Relaxed point defects in Ag2MgSiTe4 (I-4)

Each is one defect in a periodic cell, named by the atoms that it adds and removes. Nearby atoms may have rearranged, and its site needn't be the most stable one. Unless it was free, the lattice is the bulk crystal's, which may come from another functional.

Ag in place of one Te atom (Ag13Mg6Si6Te23, charge -1), loosely relaxed in r2SCAN+rVV10:
48
Lattice="-9.5192 3.1731 -6.1079 -3.1731 9.5192 6.1079 3.1731 9.5192 -6.1079" pbc="T T T"
Ag -6.286 9.581 -9.07
Te -8.101 11.191 -7.691
Te -1.723 11.222 -7.735
Te -4.577 14.203 -7.741
Te -8.052 17.638 -7.712
Mg -6.41 12.795 -6.16
Mg -6.21 6.374 -6.073
Ag -3.224 9.529 -6.122
Mg -0.092 12.715 -6.062
Te -4.963 17.548 -4.758
Te -1.42 7.991 -4.677
Te -7.977 14.529 -4.706
Te -4.714 4.516 -4.631
Te -7.747 8.115 -4.476
Te 1.434 11.007 -4.473
Te -4.853 11.115 -4.529
Te -1.602 14.447 -4.464
Te -7.86 20.807 -4.526
Si -6.296 15.908 -3.316
Ag -3.067 6.285 -3.187
Si -6.301 3.202 -3.115
Si -0.024 9.439 -3.108
Ag -9.504 6.387 -3.045
Si -6.277 9.624 -3.038
Ag -3.103 12.616 -2.954
Ag -9.407 12.792 -3
Si -0.105 15.885 -2.978
Ag -3.26 18.804 -2.938
Ag -5.079 14.329 -2.037
Te -4.785 8.059 -1.701
Te -7.757 17.32 -1.682
Te -1.455 10.893 -1.593
Te -1.455 4.613 -1.533
Te -7.499 11.263 -1.528
Te -11.204 14.32 -1.402
Te -1.723 17.035 -1.401
Mg -9.497 9.825 -0.201
Ag -0.189 12.86 -0.105
Ag -6.342 6.485 -0.044
Mg -3.592 15.107 0.012
Ag -0.231 18.923 -0.047
Ag -0.06 6.357 0.099
Mg -3.178 9.491 0.061
Ag -5.515 12.863 0.087
Te -1.72 7.841 1.751
Te -1.699 14.147 1.792
Te -4.599 11.04 1.88
Si -3.103 12.6 3.207

Ag in place of one Te atom (Ag13Mg6Si6Te23, charge -3), relaxed in r2SCAN+rVV10:
48
Lattice="-9.5192 3.1731 -6.1079 -3.1731 9.5192 6.1079 3.1731 9.5192 -6.1079" pbc="T T T"
Ag -6.507 9.827 -9.259
Ag -6.343 15.909 -9.03
Te -4.797 8.185 -7.836
Te -1.838 11.36 -7.707
Te -8.104 17.631 -7.661
Te -8.216 11.251 -7.614
Te -4.826 14.136 -7.535
Mg -5.936 6.352 -6.123
Mg -0.095 12.673 -6.082
Ag -3.265 15.895 -6.103
Ag -9.512 9.324 -6.013
Ag -3.141 9.534 -6.043
Mg -6.518 12.737 -5.945
Te -1.281 7.934 -4.738
Te -4.996 17.481 -4.621
Te -7.675 7.925 -4.487
Te 1.478 11.04 -4.468
Te -8.02 14.556 -4.517
Te -7.822 20.895 -4.518
Te -4.84 11.069 -4.438
Te -1.591 14.402 -4.433
Ag -3.081 6.295 -3.357
Si -6.269 3.588 -3.195
Si -0.043 9.475 -3.154
Si -6.485 16.089 -3.054
Si -6.258 9.488 -3.046
Si -0.085 15.884 -3.014
Ag -9.417 12.699 -2.903
Ag -3.435 18.968 -2.852
Ag -3.459 13.128 -2.583
Te -1.643 10.959 -1.833
Te -4.787 7.885 -1.685
Te -1.493 4.593 -1.615
Te -7.48 11.075 -1.495
Ag -5.66 14.489 -1.54
Te -1.685 17.136 -1.487
Te -11.152 14.395 -1.362
Mg -3.313 14.981 -0.392
Ag -4.835 12.36 -0.285
Ag -0.229 12.642 -0.165
Mg -9.535 9.773 -0.072
Mg -3.094 9.42 -0.032
Ag -0.168 18.955 -0.034
Te -7.238 14.083 0.816
Te -1.624 7.761 1.702
Te -1.701 14.128 1.706
Te -4.489 10.887 1.923
Si -3.071 12.596 3.185

Ag in place of one Te atom (Ag13Mg6Si6Te23, charge +2, atomic moments summing to 0.6 μB), loosely relaxed in r2SCAN+rVV10:
48
Lattice="-9.5192 3.1731 -6.1079 -3.1731 9.5192 6.1079 3.1731 9.5192 -6.1079" pbc="T T T"
Ag -6.354 9.493 -9.384
Te -8.071 11.212 -7.865
Te -4.755 7.908 -7.764
Te -4.603 14.203 -7.765
Te -1.747 11.245 -7.742
Te -7.934 17.584 -7.724
Mg -6.358 12.7 -6.23
Ag -9.493 9.606 -6.126
Ag -3.252 9.55 -6.14
Mg -6.395 6.464 -6.04
Mg -6.235 18.959 -6.003
Mg 1.183 7.293 -5.053
Te -7.946 14.404 -4.659
Te -1.421 8.114 -4.631
Te -1.38 14.522 -4.59
Te -7.794 20.79 -4.623
Te -4.783 4.759 -4.489
Te -7.816 8.189 -4.464
Te 1.474 11.009 -4.505
Te -4.866 11.1 -4.509
Te -4.877 17.182 -4.342
Ag -2.737 12.463 -3.465
Si -6.34 3.202 -3.103
Ag -9.464 6.357 -3.117
Si -0.077 9.594 -3.074
Ag -3.236 19.071 -3.051
Ag -2.996 6.46 -3.039
Si -6.258 9.576 -3.041
Ag -9.498 12.821 -2.958
Si -6.547 15.772 -3.025
Te -1.623 17.158 -1.672
Te -1.413 4.686 -1.578
Te -4.86 8.034 -1.615
Te -7.769 11.019 -1.572
Te -1.492 10.988 -1.542
Te -11.247 14.385 -1.442
Ag -7.396 14.103 -1.342
Ag -0.001 12.788 -0.164
Mg -3.161 3.185 -0.051
Ag -0.216 18.923 -0.1
Ag -6.4 6.404 -0.012
Mg -3.14 9.419 0.039
Ag -6.496 12.232 0.504
Te -1.747 14.073 1.49
Te -1.588 7.858 1.689
Te -4.468 11.116 1.759
Si -3.076 6.37 3.091
Si -3.095 12.728 3.152

Ag in place of one Mg atom (Ag13Mg5Si6Te24, charge -1), relaxed in r2SCAN+rVV10:
48
Lattice="-9.5192 3.1731 -6.1079 -3.1731 9.5192 6.1079 3.1731 9.5192 -6.1079" pbc="T T T"
Ag -6.34 12.686 -12.198
Ag -6.394 9.519 -9.172
Te -4.645 7.841 -7.716
Te -8.058 11.216 -7.709
Te -1.729 11.219 -7.717
Te -4.648 14.153 -7.705
Te -8.054 17.565 -7.714
Mg -6.343 6.366 -6.103
Ag -3.204 9.531 -6.083
Ag -6.354 12.679 -6.12
Mg -0.012 12.669 -6.098
Ag -3.183 15.834 -6.125
Ag -9.494 15.866 -6.086
Te -4.86 4.635 -4.527
Te -7.817 8.075 -4.508
Te -1.486 8.055 -4.52
Te -4.886 11.003 -4.5
Te 1.47 10.976 -4.487
Te -7.812 14.388 -4.524
Te -1.476 14.4 -4.497
Te -4.878 17.311 -4.507
Te -7.811 20.746 -4.493
Ag -9.487 6.338 -3.061
Ag -3.18 6.351 -3.067
Si -6.309 9.533 -3.064
Ag -9.497 12.728 -3.059
Ag -3.165 12.653 -3.062
Si -6.392 15.857 -3.07
Ag -3.193 19.032 -3.064
Si -6.356 3.214 -3.042
Si 0.011 9.48 -3.038
Te -1.48 4.638 -1.598
Te -4.885 8.037 -1.59
Te -7.807 10.981 -1.609
Te -1.439 10.985 -1.595
Te -11.239 14.401 -1.597
Te -4.895 14.397 -1.632
Te -1.464 17.339 -1.597
Ag -0.012 6.361 -0.018
Mg -9.511 9.521 0.008
Mg -3.16 9.514 -0.008
Ag -6.335 12.685 -0.025
Mg -3.2 15.861 -0.012
Te -1.691 7.818 1.622
Te -4.654 11.217 1.599
Te -1.725 14.144 1.589
Si -3.17 6.348 3.06
Si -3.187 12.69 3.058

Mg in place of one Te atom (Ag12Mg7Si6Te23, charge +2), relaxed in r2SCAN+rVV10:
48
Lattice="-9.5192 3.1731 -6.1079 -3.1731 9.5192 6.1079 3.1731 9.5192 -6.1079" pbc="T T T"
Ag -6.171 9.527 -9.117
Te -8.027 11.179 -7.751
Te -1.684 11.277 -7.753
Te -4.583 14.233 -7.691
Te -7.941 17.626 -7.7
Te -4.536 7.834 -7.608
Mg -6.359 6.379 -6.155
Mg -6.449 12.829 -6.237
Ag -9.503 9.551 -6.109
Ag -3.144 9.691 -6.087
Ag -3.185 15.93 -6.055
Mg -6.346 19.045 -5.917
Te -4.862 4.723 -4.508
Te -7.818 8.076 -4.521
Te -1.51 8.146 -4.488
Te 1.485 11.01 -4.475
Te -7.825 14.547 -4.527
Te -1.458 14.451 -4.504
Te -7.834 20.85 -4.513
Te -4.971 11.146 -4.449
Te -4.859 17.303 -4.401
Ag -2.763 12.353 -3.342
Ag -9.579 12.864 -3.157
Si -6.334 3.24 -3.053
Ag -9.483 6.341 -3.063
Ag -3.118 6.357 -3.059
Si -6.338 9.463 -3.043
Si 0.034 9.536 -3.024
Si -6.197 15.771 -2.836
Mg -6.061 13.142 -2.603
Te -7.876 11.01 -1.686
Te -1.56 17.359 -1.741
Te -1.448 4.684 -1.586
Te -4.876 8.028 -1.612
Te -1.399 10.931 -1.486
Te -11.288 14.369 -1.541
Ag 0.008 12.813 -0.132
Mg -3.159 3.194 0.01
Mg -3.15 9.426 0.017
Ag -0.151 18.97 -0.036
Ag -6.63 12.332 0.309
Mg -2.646 16.251 0.487
Te -4.498 11.292 1.532
Te -1.663 7.797 1.636
Te -1.546 14.113 1.708
Ag -6.356 9.694 2.869
Si -3.127 6.349 3.1
Si -3.136 12.743 3.118

Mg in place of one Te atom (Ag12Mg7Si6Te23, charge +4), relaxed in r2SCAN+rVV10:
48
Lattice="-9.5192 3.1731 -6.1079 -3.1731 9.5192 6.1079 3.1731 9.5192 -6.1079" pbc="T T T"
Ag -6.222 9.624 -9.172
Te -8.103 11.151 -7.761
Te -4.624 7.827 -7.729
Te -1.707 11.287 -7.727
Te -4.574 14.272 -7.705
Te -7.95 17.616 -7.671
Mg -6.388 12.742 -6.336
Ag -3.151 9.576 -6.181
Mg -6.389 6.342 -6.133
Ag -9.497 9.505 -6.057
Mg -6.33 19.09 -5.957
Te -7.887 14.505 -4.674
Te -4.806 4.767 -4.482
Te -7.786 8.075 -4.497
Te -1.517 8.124 -4.505
Te -4.92 11.127 -4.451
Te -1.413 14.476 -4.514
Te -7.795 20.877 -4.493
Te 1.499 10.995 -4.438
Te -4.826 17.318 -4.422
Ag -2.744 12.421 -3.362
Ag -9.523 12.862 -3.132
Si -6.368 15.86 -3.06
Si -6.3 3.3 -3.044
Ag -9.492 6.376 -3.049
Ag -3.079 6.385 -3.002
Si -6.297 9.457 -3.029
Si -0.011 9.55 -3.03
Mg -6.161 13.131 -2.728
Te -7.83 11.031 -1.687
Te -1.574 17.344 -1.727
Te -1.431 4.683 -1.563
Te -4.837 8.029 -1.571
Te -1.471 10.927 -1.489
Te -11.28 14.301 -1.512
Ag -0.096 12.824 -0.192
Mg -3.128 3.175 0.012
Ag -0.165 18.932 -0.007
Ag -6.335 6.398 0.055
Mg -3.159 9.415 0.117
Ag -6.63 12.357 0.327
Mg -2.513 16.312 0.607
Te -4.533 11.285 1.597
Te -1.612 7.795 1.678
Te -1.511 14.055 1.771
Ag -6.372 9.681 2.963
Si -3.107 6.372 3.117
Si -3.148 12.699 3.173

Mg in place of one Te atom (Ag12Mg7Si6Te23, charge -2), loosely relaxed in r2SCAN+rVV10:
48
Lattice="-9.5192 3.1731 -6.1079 -3.1731 9.5192 6.1079 3.1731 9.5192 -6.1079" pbc="T T T"
Ag -6.392 9.609 -9.126
Ag -6.367 15.897 -8.99
Te -1.869 11.416 -7.763
Te -4.676 7.935 -7.74
Te -8.227 11.169 -7.694
Te -8.14 17.639 -7.646
Te -4.863 14.112 -7.502
Ag -3.271 15.895 -6.151
Ag -9.5 9.265 -6.061
Ag 3.115 9.505 -6.075
Ag -3.281 9.737 -6.091
Mg -0.144 12.65 -6.056
Mg -5.917 6.198 -5.996
Mg -6.633 12.702 -6.002
Te -1.437 8.069 -4.757
Te -8.159 14.572 -4.65
Te -7.708 7.843 -4.509
Te 1.469 11.046 -4.461
Te -5 17.344 -4.53
Te -4.971 11.141 -4.366
Te -1.566 14.483 -4.432
Te -7.88 20.813 -4.436
Ag -2.998 6.173 -3.414
Si -6.377 3.601 -3.221
Si -0.037 9.479 -3.162
Si -6.314 9.423 -3.077
Si -6.487 15.807 -3.072
Ag -9.368 12.662 -2.982
Ag -3.464 19.117 -3.012
Ag -3.043 13.539 -2.22
Te -1.695 10.912 -1.879
Te -4.799 7.823 -1.764
Mg -5.921 13.569 -1.808
Te -1.511 4.51 -1.595
Te -1.551 17.407 -1.639
Te -7.566 10.982 -1.498
Te -11.083 14.346 -1.408
Mg -3.267 15.663 -0.322
Ag -0.441 12.757 -0.243
Mg -3.112 9.338 -0.079
Mg -9.576 9.675 0.057
Ag -4.234 13.236 0.189
Te -7.166 13.9 0.808
Te -1.571 7.754 1.633
Te -4.501 10.967 1.745
Te -1.798 14.177 1.739
Si -3.193 6.424 3.063
Si -3.086 12.529 3.198

Mg in place of one Te atom (Ag12Mg7Si6Te23, charge -4), loosely relaxed in r2SCAN+rVV10:
48
Lattice="-9.5192 3.1731 -6.1079 -3.1731 9.5192 6.1079 3.1731 9.5192 -6.1079" pbc="T T T"
Te -4.673 11.387 -10.534
Ag -6.648 9.95 -9.209
Ag -6.345 15.866 -8.979
Te -4.912 8.033 -7.978
Te -1.837 11.204 -7.584
Te -7.998 17.727 -7.63
Te -8.176 11.339 -7.417
Te -4.825 14.154 -7.374
Mg -6.283 6.282 -6.3
Ag -3.195 9.206 -6.128
Ag -9.501 9.304 -6.083
Ag 2.882 9.418 -6.007
Mg -0.065 12.582 -6.004
Ag -9.426 16.122 -5.859
Mg -6.366 12.592 -5.778
Te -1.214 7.546 -5.116
Te -4.889 17.538 -4.668
Te -7.709 7.888 -4.467
Te -4.629 10.892 -4.392
Te -1.548 14.352 -4.38
Te -7.818 14.46 -4.373
Te 1.436 11.045 -4.3
Ag -3.068 6.161 -3.524
Si -6.182 9.39 -3.064
Si -6.234 16.02 -3.067
Si -6.304 3.504 -2.951
Ag -9.483 12.646 -2.964
Si -0.046 15.895 -3.01
Ag -3.246 19.103 -2.979
Si -0.271 9.51 -2.948
Ag -3.349 12.859 -2.571
Te -4.643 7.846 -1.724
Te -1.582 4.569 -1.62
Te -7.465 11.041 -1.607
Te -11.38 14.281 -1.54
Te -1.671 17.136 -1.539
Te -1.375 11.216 -1.327
Ag -5.406 13.038 -0.813
Mg -3.301 14.845 -0.648
Mg -6.157 15.737 -0.531
Ag -6.279 6.39 0.007
Mg -3.117 9.559 -0.016
Mg -9.491 9.87 -0.018
Te -7.707 13.937 0.835
Te -1.673 7.757 1.615
Te -4.73 11.223 1.555
Te -1.818 14.247 1.746
Si -3.224 12.619 3.053

Mg in place of one Te atom (Ag12Mg7Si6Te23, charge +3, atomic moments summing to 0.6 μB), relaxed in r2SCAN+rVV10:
48
Lattice="-9.5192 3.1731 -6.1079 -3.1731 9.5192 6.1079 3.1731 9.5192 -6.1079" pbc="T T T"
Ag -6.217 9.59 -9.162
Te -8.094 11.165 -7.765
Te -4.605 7.818 -7.691
Te -1.7 11.282 -7.729
Te -4.582 14.249 -7.693
Te -7.951 17.619 -7.682
Mg -6.418 12.764 -6.302
Ag -3.16 9.603 -6.157
Mg -6.375 6.349 -6.126
Ag -9.507 9.527 -6.066
Mg -6.342 19.065 -5.94
Te -7.864 14.52 -4.637
Te -4.826 4.736 -4.487
Te -7.797 8.077 -4.505
Te -1.505 8.13 -4.513
Te 1.487 11.011 -4.452
Te -4.941 11.139 -4.46
Te -1.43 14.49 -4.525
Te -7.814 20.865 -4.505
Te -4.839 17.319 -4.418
Ag -2.75 12.415 -3.381
Ag -9.523 12.869 -3.129
Si -6.317 3.27 -3.04
Ag -9.483 6.366 -3.049
Ag -3.079 6.364 -3.035
Si -6.307 9.465 -3.041
Si -0.007 9.555 -3.035
Si -6.298 15.818 -2.978
Mg -6.14 13.14 -2.693
Te -7.84 11.018 -1.677
Te -1.584 17.331 -1.735
Te -1.434 4.678 -1.563
Te -4.845 8.03 -1.605
Te -1.468 10.934 -1.506
Te -11.279 14.317 -1.505
Ag -0.072 12.812 -0.186
Mg -3.148 3.189 0.018
Ag -6.348 6.423 0.033
Ag -0.188 18.936 -0.018
Mg -3.155 9.415 0.075
Ag -6.618 12.331 0.335
Mg -2.472 16.344 0.638
Te -4.504 11.281 1.582
Te -1.627 7.811 1.673
Te -1.516 14.057 1.755
Ag -6.367 9.692 2.931
Si -3.112 6.365 3.11
Si -3.136 12.707 3.171

Mg in place of one Ag atom (Ag11Mg7Si6Te24, charge +1), relaxed in r2SCAN+rVV10:
48
Lattice="-9.5192 3.1731 -6.1079 -3.1731 9.5192 6.1079 3.1731 9.5192 -6.1079" pbc="T T T"
Ag -6.391 9.49 -9.172
Te -4.639 7.831 -7.725
Te -8.051 11.217 -7.719
Te -1.743 11.22 -7.716
Te -4.649 14.176 -7.709
Te -8.057 17.55 -7.717
Mg -9.516 3.175 -6.103
Mg -6.311 6.375 -6.078
Ag -9.51 9.52 -6.111
Ag -3.193 9.515 -6.105
Mg -6.347 12.691 -6.092
Ag -9.509 15.841 -6.121
Te -4.86 4.626 -4.506
Te -7.82 8.068 -4.508
Te -1.484 8.054 -4.522
Te -4.869 10.984 -4.498
Te 1.451 10.999 -4.519
Te -7.826 14.406 -4.502
Te -1.479 14.42 -4.492
Te -4.857 17.324 -4.491
Te -7.815 20.726 -4.507
Ag -9.502 6.354 -3.075
Ag -3.182 6.356 -3.065
Si -6.343 9.526 -3.05
Ag -9.506 12.688 -3.061
Ag -3.178 12.694 -3.065
Si -6.348 15.869 -3.051
Si -6.348 3.207 -3.043
Si -0.014 9.488 -3.048
Te -1.461 4.661 -1.609
Te -4.891 8.043 -1.609
Te -7.807 10.996 -1.604
Te -1.452 10.992 -1.625
Te -11.22 14.41 -1.598
Te -4.893 14.388 -1.609
Te -1.469 17.327 -1.6
Mg -3.211 3.212 -0.036
Ag -6.346 6.348 -0.007
Mg -9.486 9.484 -0.024
Mg -3.166 9.514 -0.022
Ag -6.341 12.684 -0.009
Mg -3.197 15.832 0.02
Te -1.683 7.821 1.598
Te -4.655 11.212 1.592
Te -1.701 14.116 1.592
Si -3.134 6.343 3.039
Ag -6.361 9.545 3.045
Si -3.211 12.696 3.04

Si in place of one Te atom (Ag12Mg6Si7Te23, charge -1, atomic moments summing to 0.5 μB), loosely relaxed in r2SCAN+rVV10:
48
Lattice="-9.5192 3.1731 -6.1079 -3.1731 9.5192 6.1079 3.1731 9.5192 -6.1079" pbc="T T T"
Ag -6.328 9.484 -9.169
Te -4.587 7.812 -7.71
Te -8.05 11.214 -7.722
Te -1.715 11.223 -7.689
Te -4.612 14.171 -7.707
Te -8.085 17.56 -7.707
Ag -9.468 3.224 -6.09
Mg -6.272 6.33 -6.126
Ag -9.509 9.494 -6.124
Ag -3.213 9.542 -6.056
Mg -6.361 12.708 -6.091
Mg -0.047 12.723 -6.058
Mg -6.357 19.002 -6.078
Te -4.786 4.529 -4.62
Te -1.422 8.028 -4.593
Te -7.791 8.029 -4.526
Te 1.468 10.994 -4.495
Te -7.81 14.452 -4.53
Te -4.885 17.323 -4.483
Te -7.817 20.752 -4.491
Te -4.866 11.038 -4.427
Te -1.557 14.391 -4.393
Ag -3.158 6.32 -3.175
Si -6.309 3.187 -3.066
Si -0.013 9.493 -3.075
Ag -9.448 12.694 -3.103
Ag -3.18 19.027 -3.065
Ag -9.511 6.354 -3.044
Si -6.345 9.505 -3.046
Si -6.233 15.756 -2.943
Ag -3.391 12.852 -2.757
Te -1.49 4.636 -1.604
Te -4.853 8.008 -1.645
Te -7.81 10.946 -1.581
Te -1.485 10.981 -1.637
Te -11.201 14.405 -1.638
Si -4.946 14.449 -1.575
Te -1.416 17.386 -1.577
Ag -6.139 12.781 -0.29
Mg -3.217 15.764 -0.207
Ag -6.332 6.368 0.023
Mg -3.184 9.522 0
Ag -0.058 12.685 0.009
Te -1.687 7.799 1.595
Te -4.686 11.24 1.584
Te -1.738 14.186 1.601
Si -3.185 12.688 3.038
Si -3.182 6.372 3.07

Si in place of one Ag atom (Ag11Mg6Si7Te24, charge +3), relaxed in r2SCAN+rVV10:
48
Lattice="-9.5192 3.1731 -6.1079 -3.1731 9.5192 6.1079 3.1731 9.5192 -6.1079" pbc="T T T"
Ag -6.403 9.476 -9.217
Te -1.882 11.21 -7.782
Te -8.041 17.518 -7.753
Te -4.689 7.837 -7.739
Te -8.008 11.167 -7.711
Te -4.705 14.248 -7.662
Ag -3.244 9.491 -6.098
Ag -9.47 15.815 -6.123
Mg -6.312 6.39 -6.02
Mg -6.368 12.69 -6.04
Te 1.566 10.925 -4.651
Te -1.478 8.045 -4.556
Te -7.972 20.829 -4.604
Te -4.843 4.63 -4.51
Te -7.829 8.098 -4.51
Te -4.862 10.99 -4.479
Te -7.836 14.407 -4.437
Te -1.48 14.476 -4.446
Te -4.868 17.362 -4.445
Ag -9.488 6.346 -3.133
Ag -3.189 6.385 -3.06
Si 0.037 9.38 -3.069
Ag -3.186 12.698 -3.068
Si -6.406 3.342 -3.035
Si -6.336 9.534 -3.038
Ag -9.479 12.657 -3.018
Si -6.341 15.877 -3.01
Ag -3.198 19.08 -3.018
Te -1.329 11.019 -1.742
Te -1.496 4.651 -1.607
Te -4.881 8.054 -1.602
Te -7.777 11.007 -1.564
Te -4.838 14.423 -1.584
Te -11.299 14.264 -1.512
Te -1.392 17.422 -1.505
Mg -3.317 3.223 -0.112
Mg -9.481 9.467 -0.069
Mg -3.098 9.56 -0.126
Ag -0.004 6.332 -0.022
Ag -6.347 6.398 0.022
Ag -6.289 12.707 -0.01
Mg -3.148 15.766 0.146
Te -1.637 7.878 1.559
Te -4.677 11.136 1.567
Te -1.679 13.972 1.672
Si -3.03 6.374 2.999
Si -3.326 12.632 3.049
Si -3.184 9.518 6.089

One Ag vacancy (Ag23Mg12Si12Te48, charge -1), relaxed in r2SCAN+rVV10:
95
Lattice="-9.5192 -9.5192 -6.1079 9.5192 -9.5192 -6.1079 6.3461 -6.3461 12.2157" pbc="T T T"
Ag -0.077 -16.003 -9.315
Te -1.683 -14.213 -7.781
Te 1.721 -17.554 -7.744
Te 4.67 -14.138 -7.7
Mg 6.417 -12.608 -6.17
Mg 0.012 -19.039 -6.14
Ag -3.16 -15.853 -6.124
Ag 3.19 -15.871 -6.139
Mg -0.008 -12.728 -6.141
Te -7.908 -10.735 -4.694
Te 7.925 -8.312 -4.692
Te -1.47 -17.334 -4.511
Te 4.891 -17.314 -4.507
Te 1.476 -14.421 -4.515
Te 7.823 -14.368 -4.5
Te -1.468 -10.994 -4.528
Te 4.866 -11.008 -4.502
Te 1.478 -8.079 -4.522
Te -4.851 -8.04 -4.5
Ag 9.62 -12.554 -3.194
Ag 3.184 -19.033 -3.064
Si -0.002 -15.871 -3.055
Si 6.365 -15.849 -3.053
Ag -3.178 -12.689 -3.064
Ag 3.175 -12.714 -3.059
Si -6.365 -9.537 -3.113
Si 0.004 -9.537 -3.065
Si 6.38 -9.512 -3.111
Ag 3.192 -6.359 -3.078
Ag -3.166 -6.34 -3.05
Te 4.874 -20.724 -1.61
Te 1.469 -17.342 -1.608
Te 7.817 -17.327 -1.584
Te -1.467 -14.392 -1.606
Te 4.887 -14.397 -1.586
Te -4.906 -10.998 -1.626
Te 1.465 -11.008 -1.603
Te 7.819 -11.004 -1.628
Te -1.461 -8.068 -1.606
Te 4.913 -8.05 -1.634
Te 1.486 -4.677 -1.619
Ag 6.365 -19.052 0.014
Ag 0.005 -19.04 0.01
Mg 3.155 -15.855 0.022
Mg 9.572 -15.857 -0.003
Ag 0.005 -12.704 0.02
Ag 6.375 -12.688 -0.001
Mg -3.183 -9.546 -0.002
Mg 3.19 -9.513 -0.021
Ag -0.019 -6.339 0.002
Mg 3.27 -22.278 0.053
Mg 3.088 -3.123 0.052
Te 1.732 -20.528 1.572
Te 8.073 -20.528 1.598
Te 4.638 -17.585 1.603
Te -4.65 -14.154 1.619
Te 8.073 -14.159 1.604
Te -1.701 -11.244 1.626
Te 4.64 -11.245 1.6
Te 10.998 -11.229 1.594
Te 1.707 -7.811 1.598
Te 4.638 -4.87 1.576
Te 11.037 -17.546 1.655
Te 1.66 -14.18 1.667
Si 9.538 -19.053 3.038
Ag 6.359 -15.87 3.045
Si 3.182 -6.338 3.041
Si 3.161 -19.054 3.053
Si -3.155 -12.721 3.102
Si 3.162 -12.696 3.064
Si 9.55 -12.703 3.062
Ag 0.003 -9.517 3.064
Ag 6.352 -9.531 3.054
Ag 12.844 -15.957 3.183
Ag -0.134 -15.78 3.194
Te 1.698 -4.835 4.439
Te 1.684 -17.591 4.498
Te 8.063 -17.587 4.492
Te 4.644 -14.165 4.506
Te 11.026 -14.169 4.504
Te 1.694 -11.238 4.528
Te 8.071 -11.23 4.506
Te 4.633 -7.818 4.505
Te -1.958 -14.264 4.688
Mg -0.057 -12.784 6.047
Ag 3.154 -15.88 6.09
Ag 9.538 -15.876 6.08
Mg 6.342 -12.68 6.123
Ag 3.156 -9.515 6.12
Mg 6.352 -6.354 6.136
Ag 3.175 -3.197 6.101
Te 4.875 -10.958 7.731
Te 7.839 -8.065 7.733
Si 6.34 -9.5 9.21
Te 5.139 -7.953 10.788
